Relaxed point defects in Sc2O3 (C2/m)

Each is one defect in a periodic cell, named by the atoms that it adds and removes. Nearby atoms may have rearranged, and its site needn't be the most stable one. Unless it was free, the lattice is the bulk crystal's, which may come from another functional.

Cu in place of one Sc atom (CuO90Sc59, charge -2), relaxed in r2SCAN:
150
Lattice="-5.1518 7.9803 -7.8576 -5.1518 -7.9803 -7.8576 -13.2444 0 0.0017" pbc="T T T"
O -19.224 0.006 -15.389
Sc -21.131 0.005 -14.607
Cu -17.686 0.002 -14.103
O -9.047 -1.595 -13.509
O -15.648 0.003 -13.511
O -9.047 1.605 -13.51
O -11.241 0.005 -13.029
O -17.836 -1.718 -12.906
O -17.836 1.722 -12.907
O -13.617 -1.595 -12.745
O -20.292 0.004 -12.679
O -13.62 1.603 -12.745
Sc -9.213 -3.181 -11.887
Sc -15.884 -1.572 -11.91
Sc -9.21 0.005 -11.888
Sc -15.883 1.582 -11.909
Sc -9.214 3.191 -11.888
Sc -12.859 -3.185 -11.678
Sc -19.44 -1.592 -11.672
Sc -12.874 0.005 -11.679
Sc -19.441 1.601 -11.671
Sc -12.86 3.193 -11.679
O -8.46 -4.787 -10.811
O -15.073 -3.18 -10.832
O -8.462 -1.593 -10.802
O -15.067 0.004 -10.819
O -8.46 1.603 -10.803
O -15.072 3.191 -10.831
O -8.461 4.797 -10.812
O -10.84 -3.164 -10.567
O -10.838 3.173 -10.567
O -17.449 -4.782 -10.532
O -17.431 -1.574 -10.466
O -10.842 0.005 -10.547
O -17.431 1.584 -10.467
O -17.448 4.792 -10.531
O -13.021 -4.761 -10.063
O -13.02 4.77 -10.065
O -19.643 -3.187 -10.049
O -13.034 -1.587 -10.047
O -19.651 0.006 -10.026
O -13.033 1.597 -10.047
O -19.643 3.198 -10.048
Sc -17.693 -6.381 -9.291
Sc -11.056 -4.793 -9.324
Sc -17.701 -3.187 -9.289
Sc -11.084 -1.593 -9.301
Sc -17.714 0.006 -9.252
Sc -11.084 1.602 -9.3
Sc -17.702 3.197 -9.288
Sc -11.056 4.803 -9.325
Sc -17.693 6.392 -9.291
Sc -14.072 -6.393 -8.863
Sc -7.478 -4.784 -8.925
Sc -14.099 -3.19 -8.933
Sc -7.486 -1.589 -8.931
Sc -14.114 0.004 -8.932
Sc -7.486 1.598 -8.93
Sc -14.1 3.2 -8.933
Sc -7.479 4.794 -8.925
Sc -14.068 6.403 -8.86
O -16.03 -6.387 -8.109
O -9.395 -4.767 -8.137
O -16.04 -3.187 -8.119
O -9.411 -1.582 -8.128
O -16.038 0.005 -8.098
O -9.411 1.593 -8.128
O -16.04 3.197 -8.119
O -9.396 4.779 -8.137
O -16.028 6.397 -8.109
O -11.747 -6.221 -7.951
O -11.758 6.231 -7.958
O -11.75 -3.148 -7.868
O -11.762 0.005 -7.856
O -11.751 3.159 -7.868
O -18.388 -4.787 -7.85
O -5.149 -1.593 -7.824
O -5.149 1.604 -7.823
O -18.386 4.798 -7.849
O -7.508 -6.384 -7.578
O -14.128 -4.765 -7.559
O -7.491 -3.18 -7.577
O -14.123 -1.592 -7.577
O -7.497 0.005 -7.565
O -14.123 1.601 -7.577
O -7.491 3.191 -7.577
O -14.128 4.773 -7.558
O -7.507 6.393 -7.577
Sc -9.471 -6.395 -6.777
Sc -16.055 -4.782 -6.767
Sc -9.434 -3.19 -6.784
Sc -16.052 -1.595 -6.762
Sc -9.433 0.005 -6.77
Sc -16.052 1.605 -6.763
Sc -9.434 3.201 -6.784
Sc -16.055 4.793 -6.766
Sc -9.467 6.406 -6.774
Sc -5.837 -6.385 -6.411
Sc -12.428 -4.852 -6.424
Sc -5.835 -3.182 -6.4
Sc -12.445 -1.605 -6.415
Sc -5.844 0.005 -6.381
Sc -12.445 1.615 -6.415
Sc -5.835 3.192 -6.399
Sc -12.427 4.861 -6.427
Sc -5.836 6.395 -6.41
O -10.486 -4.774 -5.671
O -10.503 -1.586 -5.653
O -10.503 1.596 -5.654
O -10.484 4.784 -5.673
O -3.894 -3.181 -5.649
O -3.897 0.005 -5.637
O -3.894 3.19 -5.649
O -6.092 -4.784 -5.182
O -12.697 -3.189 -5.176
O -6.092 -1.595 -5.154
O -12.703 0.006 -5.171
O -6.092 1.606 -5.153
O -12.697 3.2 -5.177
O -6.091 4.794 -5.182
O -15.128 -4.78 -4.863
O -8.468 -3.179 -4.882
O -15.087 -1.597 -4.88
O -8.468 0.005 -4.865
O -15.087 1.606 -4.881
O -8.468 3.19 -4.883
O -15.13 4.79 -4.862
Sc -10.684 -3.192 -4.032
Sc -4.082 -1.582 -4.005
Sc -10.67 0.005 -4.019
Sc -4.081 1.593 -4.005
Sc -10.684 3.204 -4.034
Sc -14.299 -3.196 -3.828
Sc -7.702 -1.595 -3.785
Sc -14.317 0.004 -3.814
Sc -7.702 1.605 -3.785
Sc -14.3 3.206 -3.828
O -9.91 -1.597 -2.954
O -3.24 0.005 -2.983
O -9.912 1.609 -2.955
O -5.684 -1.54 -2.671
O -12.297 0.005 -2.677
O -5.683 1.55 -2.67
O -14.483 -1.602 -2.192
O -7.909 0.007 -2.174
O -14.483 1.611 -2.192
Sc -6.043 0.005 -1.28
Sc -2.331 0.004 -1.068
O -4.274 0.004 -0.287
O -0.023 0.005 -0.014

Sb in place of one O atom (O44SbSc30, charge -1), relaxed in r2SCAN:
75
Lattice="5.1518 1.5961 7.8576 1.4704 6.3842 -7.8585 -6.6222 7.9803 0.0008" pbc="T T T"
Sc -2.712 11.219 -6.681
Sc 0.766 7.887 -6.373
O -3.777 12.807 -5.698
O 0.559 9.411 -5.083
O -1.426 11.156 -5.007
O -2.094 8.221 -4.866
Sc -1.623 6.366 -4.243
Sc -4.255 11.34 -3.986
Sc -3.264 14.372 -4.003
Sc -1.018 9.527 -3.742
Sc -0.859 12.683 -3.748
Sb 0.876 6.328 -3.43
O -2.97 12.637 -3.055
O 3.611 8.059 -2.953
O -3.409 9.73 -2.93
O 0.878 3.206 -2.595
O 0.953 9.58 -2.582
O -1.215 14.357 -2.263
O -1.406 4.734 -2.169
O -1.188 11.088 -2.173
O -1.371 8.086 -2.129
Sc -5.933 9.599 -1.382
Sc 0.702 11.167 -1.358
Sc 0.577 8.038 -1.302
Sc 0.5 4.705 -1.227
Sc -2.348 6.398 -1.162
Sc -2.406 9.597 -1.103
Sc -2.303 12.699 -1.072
Sc 4.35 8.004 -0.98
O 2.318 4.694 -0.315
O -4.242 6.387 -0.307
O 2.382 8.003 -0.332
O -4.271 9.559 -0.245
O 2.333 11.264 -0.199
O 0.069 6.408 0.05
O 6.593 7.955 0.003
O -0.104 12.799 -0.022
O -0.033 3.125 0.087
O 0.111 9.61 0.122
O -2.298 4.845 0.244
O 4.238 6.263 0.177
O 4.262 9.706 0.223
O -2.285 7.979 0.261
O -2.335 11.136 0.287
Sc 2.281 6.354 0.966
Sc -4.198 7.967 1.031
Sc 2.327 9.59 1.039
Sc 2.354 3.168 1.151
Sc 5.881 6.445 1.462
Sc -0.7 11.258 1.486
Sc -0.854 4.682 1.63
Sc -0.718 8.007 1.559
O 4.662 7.973 1.918
O 1.372 1.502 2.195
O 1.153 4.606 2.209
O 1.335 7.987 2.16
O 1.221 11.421 2.252
O -0.76 6.378 2.748
O -0.784 9.659 2.748
O -0.982 12.848 2.709
O 3.447 3.184 2.948
O 3.04 6.139 2.932
O -2.942 7.981 2.868
Sc 1.061 6.256 3.805
Sc 1.058 9.734 3.84
Sc 1.009 3.041 3.873
Sc 4.059 4.814 4.089
Sc -2.363 9.684 4.125
O 1.758 7.996 4.824
O 1.78 4.675 4.904
O -0.51 6.35 5.237
O -0.52 9.599 5.243
O 3.951 3.238 5.682
Sc -0.786 7.967 6.451
Sc 2.734 4.818 6.76

Sb in place of one O atom (O44SbSc30, charge +1), loosely relaxed in r2SCAN:
75
Lattice="5.1518 1.5961 7.8576 1.4704 6.3842 -7.8585 -6.6222 7.9803 0.0008" pbc="T T T"
O -5.147 14.346 -7.831
Sc -2.724 11.187 -6.674
Sc 0.833 7.932 -6.457
O -3.771 12.819 -5.654
O 0.078 6.362 -5.291
O 0.544 9.372 -5.096
O -1.451 11.139 -5.003
O -2.084 8.104 -4.876
Sc -1.662 6.369 -3.965
Sc -4.254 11.336 -3.972
Sc -3.136 14.34 -4.042
Sc -1.063 9.523 -3.771
Sc -0.85 12.639 -3.721
Sb 0.998 6.403 -3.48
O 3.601 8.039 -2.988
O -3.423 9.716 -2.954
O -3.003 12.657 -3.006
O 0.838 3.205 -2.618
O 0.902 9.605 -2.587
O -1.228 14.361 -2.25
O -1.434 4.769 -2.202
O -1.431 8.035 -2.194
O -1.215 11.104 -2.177
Sc -5.926 9.601 -1.419
Sc 0.444 4.682 -1.257
Sc 0.444 8.112 -1.263
Sc 0.672 11.17 -1.34
Sc -2.385 6.382 -1.085
Sc -2.438 9.632 -1.122
Sc 4.294 7.992 -1.034
Sc -2.305 12.77 -1.032
O 2.29 4.765 -0.361
O 2.296 7.977 -0.404
O -4.276 6.362 -0.271
O -4.294 9.607 -0.252
O 2.338 11.215 -0.205
O -0.101 3.137 0.043
O -0.019 6.395 -0.04
O -0.122 12.82 -0.018
O 0.033 9.63 0.105
O -2.324 4.796 0.244
O -2.329 8.007 0.226
O 4.22 6.392 0.3
O 4.229 9.551 0.329
O -2.357 11.184 0.268
Sc 2.191 6.375 0.969
Sc -4.244 7.988 0.993
Sc 2.238 9.565 1.042
Sc 2.367 3.204 1.152
Sc 5.973 6.391 1.381
Sc -0.763 11.272 1.523
Sc -0.878 4.67 1.632
Sc -0.83 8.005 1.608
O 1.236 7.982 2.126
O 1.376 1.521 2.193
O 1.156 4.629 2.186
O 1.204 11.383 2.237
O -0.975 12.913 2.718
O -0.78 6.342 2.751
O -2.864 7.979 2.826
O -0.801 9.676 2.753
O 3.5 3.203 2.914
O 3.054 6.261 2.943
Sc 1.043 6.245 3.802
Sc 1.034 9.718 3.817
Sc 0.968 3.024 3.89
Sc 4.011 4.821 4.063
Sc -2.357 9.706 4.126
O 1.804 4.662 4.888
O 1.675 7.984 4.867
O -0.52 6.329 5.239
O -0.534 9.607 5.232
O 3.923 3.221 5.708
Sc -0.757 7.966 6.403
Sc 2.741 4.755 6.789

Sb in place of one O atom (O44SbSc30, charge +3), loosely relaxed in r2SCAN:
75
Lattice="5.1518 1.5961 7.8576 1.4704 6.3842 -7.8585 -6.6222 7.9803 0.0008" pbc="T T T"
Sc -2.721 11.168 -6.762
Sc 0.724 7.946 -6.381
O -3.809 12.715 -5.782
O 0.595 9.46 -5.077
O 0.645 6.346 -4.974
O -1.877 7.997 -4.971
O -1.527 11.16 -5.034
Sc 2.743 6.376 -4.568
Sc -4.195 11.17 -4.009
Sc -1.268 6.382 -3.939
Sc -1.062 9.533 -3.822
Sc -1.052 12.772 -3.793
O 3.325 7.852 -3.162
O -3.257 12.833 -3.176
O -3.26 9.621 -3.037
O 0.924 3.255 -2.585
O 0.935 9.53 -2.589
O -1.201 7.872 -2.36
O -1.245 4.852 -2.311
O -1.169 14.378 -2.257
O -1.266 11.21 -2.2
Sb 2.513 6.341 -1.877
Sc 0.706 11.192 -1.456
Sc -5.987 9.574 -1.449
Sc -2.317 6.369 -1.16
Sc 0.402 8.141 -1.19
Sc 0.365 4.623 -1.134
Sc -2.413 9.701 -1.145
Sc 4.486 7.926 -0.935
Sc -2.105 12.814 -0.907
O -4.279 9.618 -0.359
O 2.264 4.774 -0.281
O -4.214 6.364 -0.326
O 2.28 7.959 -0.33
O 2.324 11.19 -0.249
O -0.094 6.391 0.013
O 6.522 7.95 -0.027
O -0.111 12.81 -0.025
O -0.117 3.092 0.053
O -2.263 8.047 0.095
O 0.004 9.659 0.07
O -2.295 4.759 0.17
O 4.216 9.547 0.306
O -2.373 11.179 0.319
O 4.256 6.395 0.507
Sc -4.143 7.995 0.857
Sc 2.32 3.188 1.106
Sc 2.266 9.585 1.061
Sc 2.23 6.37 1.168
Sc 5.971 6.366 1.484
Sc -0.682 11.204 1.47
Sc -0.827 8.015 1.57
Sc -0.924 4.765 1.663
O 1.282 1.554 2.012
O 1.137 4.757 2.195
O 1.192 8.006 2.163
O 1.262 11.256 2.211
O -0.928 9.649 2.729
O -0.894 6.438 2.769
O -3.193 7.989 2.783
O -0.943 12.786 2.751
O 3.229 3.2 2.995
O 3.164 6.335 2.986
Sc 1.043 3.2 3.843
Sc 1.038 6.374 3.836
Sc 1.057 9.611 3.8
Sc -2.555 9.594 4.037
Sc 4.035 4.795 4.051
O 1.825 8.002 4.834
O 1.799 4.775 4.915
O -0.531 6.378 5.196
O -0.504 9.619 5.183
O 3.845 3.158 5.655
Sc -0.729 7.996 6.372
Sc 2.724 4.709 6.781

Sb in place of one O atom (O44SbSc30, atomic moments summing to 0.7 μB), loosely relaxed in r2SCAN:
75
Lattice="5.1518 1.5961 7.8576 1.4704 6.3842 -7.8585 -6.6222 7.9803 0.0008" pbc="T T T"
Sc -2.704 11.196 -6.681
Sc 0.832 7.916 -6.452
O -3.763 12.803 -5.681
O -0.056 6.365 -5.535
O 0.573 9.388 -5.108
O -1.424 11.138 -5.012
O -2.076 8.15 -4.883
Sc -1.624 6.375 -4.062
Sc -4.261 11.337 -3.987
Sc -3.19 14.347 -4.026
Sc -1.01 9.514 -3.774
Sc -0.855 12.652 -3.738
Sb 0.959 6.366 -3.433
O 3.611 8.051 -2.985
O -2.985 12.636 -3.03
O -3.441 9.714 -2.945
O 0.85 3.207 -2.621
O 0.937 9.589 -2.596
O -1.225 14.353 -2.26
O -1.427 4.756 -2.193
O -1.407 8.05 -2.182
O -1.196 11.085 -2.189
Sc -5.913 9.598 -1.427
Sc 0.697 11.163 -1.366
Sc 0.475 4.701 -1.253
Sc 0.511 8.068 -1.289
Sc -2.373 6.384 -1.128
Sc -2.42 9.614 -1.133
Sc 4.321 7.997 -1.027
Sc -2.295 12.747 -1.046
O 2.335 7.993 -0.363
O 2.311 4.728 -0.339
O -4.261 6.368 -0.292
O -4.279 9.58 -0.256
O 2.346 11.239 -0.215
O -0.067 3.135 0.043
O 0.014 6.401 0.014
O -0.118 12.804 -0.047
O -0.004 15.932 -0.018
O 0.077 9.625 0.104
O -2.308 4.814 0.236
O -2.307 7.992 0.228
O 4.224 6.353 0.251
O 4.243 9.598 0.287
O -2.343 11.157 0.268
Sc 2.219 6.361 0.964
Sc -4.214 7.974 1.006
Sc 2.266 9.582 1.03
Sc 2.367 3.186 1.139
Sc 5.957 6.406 1.388
Sc -0.714 11.265 1.476
Sc -0.859 4.683 1.62
Sc -0.78 8.005 1.573
O 1.272 7.993 2.14
O 1.384 1.504 2.183
O 1.163 4.629 2.186
O 1.225 11.395 2.23
O -0.77 6.363 2.743
O -0.801 9.677 2.729
O -0.977 12.876 2.693
O -2.896 7.975 2.834
O 3.452 3.199 2.932
O 3.056 6.226 2.929
Sc 1.057 6.257 3.795
Sc 1.046 9.72 3.809
Sc 1.004 3.038 3.866
Sc 4.039 4.823 4.061
Sc -2.364 9.697 4.108
O 1.707 7.992 4.847
O 1.796 4.676 4.891
O -0.515 6.338 5.224
O -0.532 9.596 5.212
O 3.942 3.23 5.689
Sc -0.763 7.967 6.407
Sc 2.755 4.773 6.774

Sb in place of one O atom (O44SbSc30, charge +2, atomic moments summing to 0.6 μB), loosely relaxed in r2SCAN:
75
Lattice="5.1518 1.5961 7.8576 1.4704 6.3842 -7.8585 -6.6222 7.9803 0.0008" pbc="T T T"
O -5.142 14.343 -7.847
Sc -2.722 11.183 -6.701
Sc 0.851 7.924 -6.484
O -3.771 12.812 -5.652
O 0.096 6.356 -5.247
O 0.557 9.332 -5.08
O -1.45 11.121 -5.015
O -2.084 8.1 -4.882
Sc -1.675 6.376 -3.966
Sc -4.215 11.294 -3.999
Sc -3.098 14.339 -4.048
Sc -1.058 9.508 -3.776
Sc -0.849 12.626 -3.727
Sb 1.013 6.393 -3.485
O 3.55 8.035 -2.978
O -3.043 12.656 -2.999
O -3.443 9.691 -2.947
O 0.87 3.302 -2.622
O 0.932 9.52 -2.59
O -1.244 14.362 -2.284
O -1.4 4.802 -2.228
O -1.403 8.008 -2.222
O -1.205 11.089 -2.204
Sc -5.894 9.629 -1.469
Sc 0.691 11.148 -1.379
Sc 0.422 4.685 -1.176
Sc 0.428 8.112 -1.197
Sc -2.388 6.383 -1.096
Sc -2.437 9.631 -1.127
Sc 4.29 7.993 -1.036
Sc -2.313 12.774 -1.034
O 2.295 7.978 -0.383
O 2.288 4.775 -0.345
O -4.282 6.357 -0.282
O -4.299 9.612 -0.256
O 2.337 11.21 -0.219
O -0.088 3.132 0.047
O -0.02 6.399 -0.013
O -0.122 12.819 -0.035
O 0.026 9.637 0.095
O -2.311 4.789 0.225
O -2.335 8.009 0.202
O 4.228 6.397 0.296
O 4.239 9.554 0.32
O -2.359 11.184 0.26
Sc 2.195 6.382 0.98
Sc -4.26 7.986 0.98
Sc 2.247 9.572 1.044
Sc 2.366 3.205 1.142
Sc -0.634 14.362 1.357
Sc -0.744 11.279 1.492
Sc -0.864 8.004 1.62
Sc -0.906 4.651 1.659
O 1.213 7.994 2.141
O 1.368 1.503 2.204
O 1.137 4.625 2.195
O 1.215 11.376 2.224
O -0.796 6.333 2.75
O -0.822 9.699 2.738
O -0.966 12.914 2.715
O -2.85 7.98 2.802
O 3.448 3.217 2.929
O 3.047 6.271 2.937
Sc 1.028 6.262 3.787
Sc 1.016 9.702 3.793
Sc 1.025 3.079 3.864
Sc 4.015 4.836 4.052
Sc -2.357 9.723 4.114
O 1.802 4.696 4.897
O 1.667 7.985 4.867
O -0.526 6.322 5.227
O -0.542 9.613 5.213
O 3.939 3.238 5.685
Sc -0.759 7.968 6.38
Sc 2.739 4.752 6.779

Li in place of one Sc atom (LiO45Sc29), loosely relaxed in r2SCAN:
75
Lattice="5.1518 1.5961 7.8576 1.4704 6.3842 -7.8585 -6.6222 7.9803 0.0008" pbc="T T T"
Sc -2.748 11.228 -6.761
Sc 0.774 7.981 -6.439
O -3.876 12.784 -5.648
O 0.48 6.398 -5.192
O 0.491 9.567 -5.208
O -2.064 7.885 -4.939
O -1.641 11.268 -4.937
Sc -4.135 11.19 -4.056
Sc 2.546 6.405 -4.035
Sc -1.118 6.375 -3.84
Sc -1.092 9.578 -3.841
Sc -1.197 12.815 -3.711
O -3.305 9.6 -3.014
O -3.26 12.761 -2.978
O 3.294 7.964 -2.927
O 0.929 3.15 -2.712
O 0.949 6.397 -2.705
O 0.9 9.539 -2.698
O -1.255 4.765 -2.259
O -1.266 7.988 -2.235
O -1.28 11.137 -2.191
O -1.264 14.372 -2.163
Sc 0.701 4.788 -1.487
Sc 0.674 11.143 -1.468
Sc 0.635 7.948 -1.367
Sc -5.96 9.563 -1.419
Sc 4.272 7.971 -1.062
Sc -2.374 9.566 -1.079
Sc -2.276 6.423 -1.027
Sc -2.303 12.748 -0.994
O 2.366 4.72 -0.282
O -4.259 6.406 -0.259
O -4.288 9.568 -0.261
O 2.379 11.284 -0.328
O 2.302 7.967 -0.169
O 0.022 6.229 -0.137
O -0.068 12.802 -0.057
O -0.061 3.194 -0.022
O 6.548 7.983 -0.018
O 0.166 9.689 0.019
O -2.316 4.816 0.273
O 4.229 6.372 0.304
O -2.301 8.013 0.256
O 4.228 9.603 0.259
O -2.332 11.128 0.302
Sc 2.272 9.7 0.952
Sc 2.364 3.156 1.114
Sc 2.275 6.294 1.056
Sc -4.18 7.986 1.095
Sc -0.643 4.833 1.399
Sc 5.947 6.411 1.411
Li -0.842 8.302 1.4
Sc -0.646 11.166 1.443
O 1.249 1.573 2.213
O 1.263 4.677 2.2
O 0.82 7.519 2.242
O 1.315 11.311 2.17
O -0.446 6.733 2.509
O -0.951 12.812 2.662
O -0.822 9.692 2.763
O 3.323 3.158 2.98
O 3.212 6.382 2.977
O -3.28 7.99 2.999
Sc 1.059 3.143 3.833
Sc 1.038 9.596 3.856
Sc 4.083 4.765 4.02
Sc 1.167 6.326 3.951
Sc -2.447 9.581 4.033
O 1.856 4.701 4.926
O 1.832 7.981 4.918
O -0.62 6.357 5.087
O -0.517 9.56 5.241
O 3.904 3.173 5.653
Sc -0.776 7.942 6.417
Sc 2.873 4.804 6.784

Li in place of one Sc atom (LiO45Sc29, charge +2), loosely relaxed in r2SCAN:
75
Lattice="5.1518 1.5961 7.8576 1.4704 6.3842 -7.8585 -6.6222 7.9803 0.0008" pbc="T T T"
Sc -2.766 11.228 -6.77
Sc 0.772 8.007 -6.363
O -3.884 12.798 -5.646
O 0.347 6.419 -5.161
O 0.512 9.611 -5.147
O -1.988 8.065 -4.926
O -1.811 11.258 -4.892
Li 2.127 6.45 -4.459
Sc -4.154 11.223 -4.108
Sc -1.316 6.408 -3.957
Sc -1.133 9.601 -3.846
Sc -0.997 12.819 -3.83
O -3.296 9.65 -2.997
O -3.231 12.836 -2.867
O 0.927 3.184 -2.675
O 2.918 6.251 -2.677
O 1.089 9.498 -2.659
O 1.453 6.286 -2.58
O -1.195 4.881 -2.294
O -1.18 7.922 -2.312
O -1.245 11.173 -2.213
O -1.269 14.485 -2.234
Sc 0.73 11.16 -1.514
Sc 0.641 4.704 -1.352
Sc -5.961 9.584 -1.419
Sc 0.641 8.019 -1.337
Sc -2.352 6.407 -1.139
Sc -2.393 9.604 -1.112
Sc 4.476 7.984 -0.871
Sc -2.223 12.781 -0.945
O 2.43 7.998 -0.373
O 2.386 4.74 -0.281
O 2.335 11.24 -0.287
O -4.281 6.449 -0.249
O -4.304 9.55 -0.237
O -0.097 12.808 -0.057
O -0.038 3.19 -0.021
O 0.062 6.367 -0.005
O 6.484 8.008 0.006
O 0.086 9.587 -0.007
O -2.337 4.828 0.204
O -2.299 8 0.169
O 4.251 9.653 0.331
O -2.33 11.122 0.299
O 4.261 6.367 0.365
Sc 2.257 6.388 1.001
Sc 2.271 9.6 1.01
Sc 2.372 3.172 1.087
Sc -4.204 7.997 1.192
Sc -0.732 4.801 1.438
Sc -0.619 11.241 1.389
Sc 5.941 6.43 1.503
Sc -0.809 8.018 1.547
O 1.218 7.999 2.139
O 1.219 4.725 2.173
O 1.27 11.317 2.183
O 1.251 1.616 2.279
O -0.856 6.349 2.706
O -0.808 9.704 2.7
O -0.966 12.788 2.692
O -2.905 8.037 2.809
O 3.16 6.344 2.933
O 3.237 3.149 3.05
Sc 1.031 3.282 3.687
Sc 1.06 6.412 3.778
Sc 1.081 9.651 3.791
Sc 4.016 4.821 4.023
Sc -2.355 9.609 4.025
O 1.812 8.015 4.847
O 1.838 4.818 4.872
O -0.554 6.424 5.17
O -0.508 9.611 5.197
O 3.798 3.112 5.663
Sc -0.772 7.996 6.427
Sc 2.77 4.787 6.772

Li in place of one Sc atom (LiO45Sc29, charge +4), loosely relaxed in r2SCAN:
75
Lattice="5.1518 1.5961 7.8576 1.4704 6.3842 -7.8585 -6.6222 7.9803 0.0008" pbc="T T T"
O 1.432 6.398 -7.774
Sc -2.787 11.166 -6.767
Sc 0.843 8.016 -6.432
O -3.852 12.697 -5.682
O 0.52 9.544 -5.168
O -1.925 7.998 -4.892
O -1.775 11.165 -4.908
O 0.5 6.37 -4.812
Li 3.094 6.371 -3.959
Sc -4.111 11.217 -4.049
Sc -1.425 6.384 -3.789
Sc -1.084 9.556 -3.822
Sc -1.044 12.776 -3.807
O 1.066 6.382 -3.5
O -3.342 9.587 -2.984
O 3.486 8.11 -2.939
O -3.128 12.624 -2.946
O 0.921 3.205 -2.675
O 0.911 9.577 -2.681
O -1.27 4.829 -2.218
O -1.274 7.937 -2.215
O -1.29 11.15 -2.205
O -1.251 14.374 -2.157
Sc -5.904 9.565 -1.456
Sc 0.619 4.707 -1.373
Sc 0.625 8.068 -1.372
Sc 0.69 11.184 -1.44
Sc -2.403 9.571 -1.082
Sc -2.373 6.387 -1.027
Sc 4.33 7.972 -0.996
Sc -2.292 12.789 -1.007
O 2.35 4.811 -0.345
O -4.288 6.391 -0.25
O 2.35 7.978 -0.335
O -4.296 9.567 -0.276
O 2.331 11.174 -0.295
O 0.014 6.387 -0.091
O -0.011 3.2 -0.017
O 0.005 9.551 -0.031
O -0.062 12.786 0.005
O -2.346 4.779 0.259
O -2.367 7.989 0.273
O 4.276 9.597 0.328
O -2.351 11.151 0.271
O 4.267 6.399 0.371
Sc 2.285 6.386 1.028
Sc 2.358 3.21 1.072
Sc 2.316 9.575 1.056
Sc -4.298 7.98 1.156
Sc -0.621 14.319 1.429
Sc -0.737 4.772 1.481
Sc -0.761 7.992 1.491
Sc -0.711 11.184 1.455
O 1.302 1.674 2.147
O 1.243 4.766 2.156
O 1.233 7.987 2.161
O 1.256 11.198 2.175
O -0.898 6.365 2.685
O -0.906 9.61 2.693
O -0.958 12.788 2.693
O -3.177 7.978 2.938
O 3.335 3.209 2.966
O 3.204 6.363 2.964
Sc 1.051 3.138 3.804
Sc 1.014 6.352 3.787
Sc 1.009 9.605 3.786
Sc 4.061 4.81 4.038
Sc -2.531 9.573 4.056
O 1.831 4.771 4.864
O 1.772 7.976 4.875
O -0.566 6.37 5.172
O -0.569 9.584 5.173
O 3.877 3.223 5.675
Sc -0.751 7.98 6.395
Sc 2.77 4.778 6.781

Li in place of one Sc atom (LiO45Sc29, charge +1, atomic moments summing to 0.9 μB), loosely relaxed in r2SCAN:
75
Lattice="5.1518 1.5961 7.8576 1.4704 6.3842 -7.8585 -6.6222 7.9803 0.0008" pbc="T T T"
O 1.436 6.384 -7.812
Sc -2.78 11.201 -6.777
Sc 0.774 7.944 -6.344
O -3.866 12.727 -5.694
O 0.495 9.563 -5.163
O 0.399 6.426 -5.039
O -1.997 8.05 -4.93
O -1.844 11.211 -4.877
Li 2.879 6.64 -4.302
Sc -4.146 11.189 -4.128
Sc -1.339 6.395 -3.961
Sc -1.12 9.575 -3.834
Sc -1.017 12.788 -3.834
O 3.374 8.002 -2.962
O -3.315 9.594 -3.005
O 2.165 5.661 -2.846
O -3.369 12.767 -2.802
O 0.95 3.161 -2.674
O 0.921 9.586 -2.662
O -1.145 4.905 -2.307
O -1.179 7.894 -2.312
O -1.308 11.213 -2.211
O -1.312 14.331 -2.194
Sc 0.664 11.209 -1.462
Sc 0.685 4.682 -1.357
Sc -5.966 9.558 -1.428
Sc 0.599 8.123 -1.299
Sc -2.344 6.387 -1.136
Sc -2.418 9.605 -1.115
Sc 4.27 7.983 -1.049
Sc -2.219 12.791 -0.897
O -4.281 6.386 -0.297
O 2.339 7.99 -0.31
O -4.292 9.567 -0.285
O 2.321 11.204 -0.281
O 2.388 4.761 -0.245
O 0.07 6.368 -0.091
O -0.032 3.211 -0.035
O 0.011 9.58 0.008
O -0.115 12.774 -0.034
O -2.331 4.808 0.215
O -2.33 7.98 0.172
O 4.248 9.593 0.306
O -2.352 11.111 0.304
O 4.259 6.429 0.355
Sc 2.256 6.38 1.03
Sc 2.277 9.594 1.046
Sc 2.341 3.173 1.115
Sc -4.293 7.972 1.086
Sc -0.708 4.747 1.448
Sc 5.938 6.476 1.548
Sc -0.836 8.012 1.548
Sc -0.705 11.225 1.461
O 1.268 1.637 2.151
O 1.212 4.738 2.191
O 1.174 7.992 2.163
O 1.219 11.255 2.185
O -0.906 6.339 2.68
O -0.917 9.651 2.718
O -0.961 12.809 2.707
O -3.112 7.985 2.85
O 3.16 6.338 2.937
O 3.295 3.203 2.995
Sc 1.056 3.152 3.83
Sc 1.045 6.354 3.786
Sc 1.02 9.597 3.806
Sc 4.036 4.812 4.045
Sc -2.579 9.586 4.059
O 1.808 7.983 4.85
O 1.854 4.801 4.898
O -0.565 6.407 5.165
O -0.588 9.564 5.193
O 3.868 3.208 5.683
Sc -0.819 7.986 6.444
Sc 2.781 4.76 6.798
